Relaxed structures from a DFT study of an ordered monolayer of the thiol C2H6S (R-SH → RS* + ½ H2, R = ethyl) on bare Ru(0001)

They can include metastable forms, forms that only their symmetry keeps from distorting, and reference structures, such as a clean host or a free molecule. Many lattices were held, and may come from another functional. Learned potentials proposed many of the starting structures, and made any amorphous part.

A slab (2 C, 5 H, 12 Ru and 1 S atoms), relaxed in rev-vdW-DF2 with the first 6 atoms held:
20
Lattice="-4.0455 -2.3357 0 0 -4.6713 0 0 0 30" pbc="T T F"
Ru -2.697 -3.114 1
Ru 0 -3.114 1
Ru -1.349 -0.779 1
Ru -1.349 -3.893 3.126
Ru -2.697 -1.557 3.126
Ru 0 -1.557 3.126
Ru -4.045 -5.451 5.247
Ru -2.698 -3.115 5.268
Ru -1.345 -0.78 5.269
Ru -2.698 -6.227 7.34
Ru -1.344 -3.89 7.339
Ru -4.043 -3.886 7.35
S -4.045 -5.494 9.074
H -1.255 -5.376 10.49
H -2.223 -3.949 10.896
C -0.092 -3.607 10.89
H -3.188 -6.449 11.115
C -1.294 -4.486 11.14
H -0.136 -2.659 11.447
H -1.333 -4.805 12.197

A slab (2 C, 5 H, 12 Ru and 1 S atoms), relaxed in rev-vdW-DF2 with the first 6 atoms held:
20
Lattice="-4.0455 -2.3357 0 0 -4.6713 0 0 0 30" pbc="T T F"
Ru -2.697 -3.114 1
Ru 0 -3.114 1
Ru -1.349 -0.779 1
Ru -1.349 -3.893 3.126
Ru -2.697 -1.557 3.126
Ru 0 -1.557 3.126
Ru -4.044 -5.452 5.247
Ru -2.697 -3.117 5.268
Ru -1.345 -0.778 5.268
Ru -2.709 -6.221 7.329
Ru -4.044 -3.885 7.353
Ru -1.352 -3.896 7.352
S -4.025 -5.488 9.087
H -3.415 -2.413 10.743
C -3.477 -5.985 10.794
H -2.456 -5.581 10.887
H -1.387 -3.537 11.74
C -0.363 -3.156 11.886
H -0.411 -2.055 11.903
H -0.008 -3.496 12.873

A slab (2 C, 5 H, 12 Ru and 1 S atoms), relaxed in rev-vdW-DF2 with the first 6 atoms held:
20
Lattice="-4.0455 -2.3357 0 0 -4.6713 0 0 0 30" pbc="T T F"
Ru -2.697 -3.114 1
Ru 0 -3.114 1
Ru -1.349 -0.779 1
Ru -1.349 -3.893 3.126
Ru -2.697 -1.557 3.126
Ru 0 -1.557 3.126
Ru -1.346 -0.779 5.247
Ru -4.043 -5.45 5.268
Ru -2.697 -3.113 5.268
Ru -4.041 -3.896 7.348
Ru -1.348 -3.911 7.328
Ru -2.703 -1.562 7.353
S -1.325 -5.417 9.092
H -1.197 -3.603 10.653
C -1.188 -4.692 10.813
H -0.196 -0.324 11.176
H -3.29 -4.909 11.28
C -2.311 -5.155 11.719
H -2.272 -1.573 11.879
H -2.237 -4.664 12.704

A slab (4 C, 10 H, 28 Ru and 2 S atoms), relaxed in rev-vdW-DF2 with the first 14 atoms held:
44
Lattice="-9.4395 2.3357 0 0 -4.6713 0 0 0 30" pbc="T T F"
Ru -5.394 -3.114 1
Ru -2.697 -3.114 1
Ru 0 -3.114 1
Ru -6.742 -0.779 1
Ru -4.045 -0.779 1
Ru -1.349 -0.779 1
Ru -8.091 1.557 1
Ru -1.349 -3.893 3.126
Ru -8.091 -1.557 3.126
Ru -5.394 -1.557 3.126
Ru -2.697 -1.557 3.126
Ru 0 -1.557 3.126
Ru -6.742 0.779 3.126
Ru -4.045 0.779 3.126
Ru -6.738 -0.778 5.248
Ru -1.352 -0.78 5.247
Ru -5.393 -3.114 5.276
Ru -2.697 -3.115 5.27
Ru 0 -3.111 5.271
Ru -4.044 -0.786 5.277
Ru -8.09 1.557 5.272
Ru -1.352 -3.885 7.348
Ru -8.081 -1.56 7.344
Ru -0.004 -1.563 7.349
Ru -4.04 0.809 7.319
Ru -5.351 -1.591 7.375
Ru -2.731 -1.585 7.371
Ru -6.74 0.783 7.353
S -6.732 -0.787 9.053
S -1.399 -0.757 9.06
H -3.97 -0.666 10.494
H -3.264 -3.708 10.587
H -9.129 -0.655 10.746
C -6.974 -0.794 10.894
C -1.845 -0.66 10.863
H -8.31 0.908 10.886
C -3.226 -0.05 11.023
H -6.931 -1.855 11.19
H -1.796 -1.696 11.236
C -8.294 -0.134 11.242
H -6.108 -0.264 11.319
H -1.053 -0.066 11.347
H -3.496 0.01 12.092
H -8.456 -0.14 12.333

A slab (4 C, 10 H, 28 Ru and 2 S atoms), relaxed in rev-vdW-DF2 with the first 14 atoms held:
44
Lattice="-9.4395 2.3357 0 0 -4.6713 0 0 0 30" pbc="T T F"
Ru -5.394 -3.114 1
Ru -2.697 -3.114 1
Ru 0 -3.114 1
Ru -6.742 -0.779 1
Ru -4.045 -0.779 1
Ru -1.349 -0.779 1
Ru -8.091 1.557 1
Ru -1.349 -3.893 3.126
Ru -8.091 -1.557 3.126
Ru -5.394 -1.557 3.126
Ru -2.697 -1.557 3.126
Ru 0 -1.557 3.126
Ru -6.742 0.779 3.126
Ru -4.045 0.779 3.126
Ru -5.388 -3.117 5.246
Ru -2.69 -3.12 5.272
Ru -9.438 -0.787 5.27
Ru -6.746 -0.783 5.267
Ru -4.036 -0.773 5.265
Ru -1.348 -0.784 5.261
Ru -8.089 1.553 5.275
Ru -5.395 -1.569 7.336
Ru -8.114 -1.546 7.325
Ru -9.409 0.786 7.319
Ru -1.324 -3.874 7.39
Ru -2.651 -1.553 7.364
Ru -6.787 0.743 7.379
Ru -4.033 0.75 7.354
S -5.406 -3.114 9.042
S -1.922 -2.664 9.326
H -9.354 1.097 9.702
C -0.563 -1.879 10.334
H -6.673 -1.03 10.664
H -9.389 -0.38 10.706
C -5.408 -2.779 10.863
H -7.557 -2.527 11.041
H -4.459 -2.245 11.038
H -1.8 -0.242 11.041
C -6.632 -1.966 11.246
H -5.367 0.91 11.36
C -1.202 -1.071 11.455
H -1.864 -1.705 12.068
H -0.43 -0.646 12.119
H -6.606 -1.72 12.322

A slab (4 C, 10 H, 28 Ru and 2 S atoms), relaxed in rev-vdW-DF2 with the first 14 atoms held:
44
Lattice="-5.394 -4.6713 0 1.3485 -7.007 0 0 0 30" pbc="T T F"
Ru -4.045 -10.121 1
Ru -2.697 -7.786 1
Ru 0 -7.786 1
Ru -4.045 -5.45 1
Ru -1.348 -5.45 1
Ru -2.697 -3.114 1
Ru 0 -3.114 1
Ru -4.045 -8.564 3.126
Ru -1.348 -8.564 3.126
Ru -2.697 -6.228 3.126
Ru 0 -6.228 3.126
Ru -4.045 -3.893 3.126
Ru -1.348 -3.893 3.126
Ru 0 -1.557 3.126
Ru -4.054 -10.132 5.257
Ru -2.689 -7.793 5.273
Ru -0.005 -7.773 5.271
Ru -4.042 -5.446 5.263
Ru -1.333 -5.446 5.271
Ru -2.695 -3.112 5.254
Ru -0.006 -3.112 5.273
Ru 0.005 -6.228 7.338
Ru -4.073 -3.878 7.34
Ru -4.079 -8.572 7.359
Ru -1.324 -8.539 7.367
Ru -2.673 -6.252 7.353
Ru -1.342 -3.932 7.369
Ru 0.006 -1.518 7.361
S -4.028 -7.004 9.087
S -2.746 -3.134 9.075
H -5.017 -4.563 10.423
H -3.993 -9.845 10.497
C -3.908 -7.1 10.936
C -3.264 -3.358 10.861
C -3.404 -10.648 10.963
H -3.131 -7.851 11.137
H -0.24 -3.726 11.139
H -2.64 -4.184 11.239
H -3.538 -6.12 11.268
H -0.596 -1.993 11.33
H -1.616 -9.442 11.381
C 0.143 -2.779 11.549
H -3.704 -10.748 12.022
H 0.234 -2.881 12.643

A slab (2 C, 5 H, 16 Ru and 1 S atoms), relaxed in rev-vdW-DF2 with the first 8 atoms held:
24
Lattice="2.697 4.6713 0 -2.697 4.6713 0 0 0 30" pbc="T T F"
Ru 0 1.557 1
Ru -1.348 3.893 1
Ru 1.348 3.893 1
Ru 0 6.228 1
Ru 0 3.114 3.126
Ru -1.349 5.45 3.126
Ru 1.348 5.45 3.126
Ru 0 7.786 3.126
Ru 0.004 1.559 5.285
Ru -1.35 3.887 5.257
Ru 1.349 3.887 5.268
Ru -0.005 6.231 5.282
Ru 1.347 5.446 7.306
Ru 0.021 3.104 7.364
Ru -1.349 5.475 7.361
Ru -0.02 7.776 7.363
S -1.351 3.854 9.067
H 0.876 5.972 10.451
H -0.091 1.666 10.656
C -1.394 3.385 10.869
C 1.597 6.575 11.03
H 0.295 8.334 11.218
H -0.646 4.024 11.365
H 1.53 6.286 12.093

A slab (2 C, 5 H, 16 Ru and 1 S atoms), relaxed in rev-vdW-DF2 with the first 8 atoms held:
24
Lattice="-5.394 0 0 0 -4.6713 0 0 0 30" pbc="T T F"
Ru -2.697 -3.114 1
Ru 0 -3.114 1
Ru -4.045 -0.779 1
Ru -1.349 -0.779 1
Ru -4.045 -3.893 3.126
Ru -1.349 -3.893 3.126
Ru -2.697 -1.557 3.126
Ru 0 -1.557 3.126
Ru -2.697 -3.117 5.242
Ru 0 -3.119 5.279
Ru -4.049 -0.78 5.266
Ru -1.347 -0.774 5.27
Ru -2.698 -1.558 7.339
Ru -5.391 -1.529 7.317
Ru -4.071 -3.919 7.369
Ru -1.32 -3.922 7.37
S -2.725 -3.096 9.057
H -4.591 -1.313 10.5
H -5.253 -2.961 10.61
C -3.104 -2.856 10.862
C -4.498 -2.277 11.031
H -2.313 -2.19 11.243
H -2.997 -3.85 11.326
H -4.717 -2.117 12.101

A slab (2 C, 5 H, 16 Ru and 1 S atoms), relaxed in rev-vdW-DF2 with the first 8 atoms held:
24
Lattice="2.697 4.6713 0 -2.697 4.6713 0 0 0 30" pbc="T T F"
Ru 0 1.557 1
Ru -1.348 3.893 1
Ru 1.348 3.893 1
Ru 0 6.228 1
Ru 0 3.114 3.126
Ru -1.349 5.45 3.126
Ru 1.348 5.45 3.126
Ru 0 7.786 3.126
Ru 0.001 1.551 5.258
Ru -1.345 3.894 5.283
Ru 1.345 3.894 5.285
Ru 0 6.223 5.266
Ru 0 7.782 7.305
Ru 0 3.14 7.361
Ru -1.327 5.438 7.362
Ru 1.326 5.439 7.363
S 0.003 1.517 9.067
H 0.163 8.252 10.449
H 1.196 4.172 10.661
C 0.018 1.034 10.869
C 2.229 4.276 11.031
H -1.637 5.846 11.198
H -0.628 1.764 11.381
H 2.263 3.98 12.094
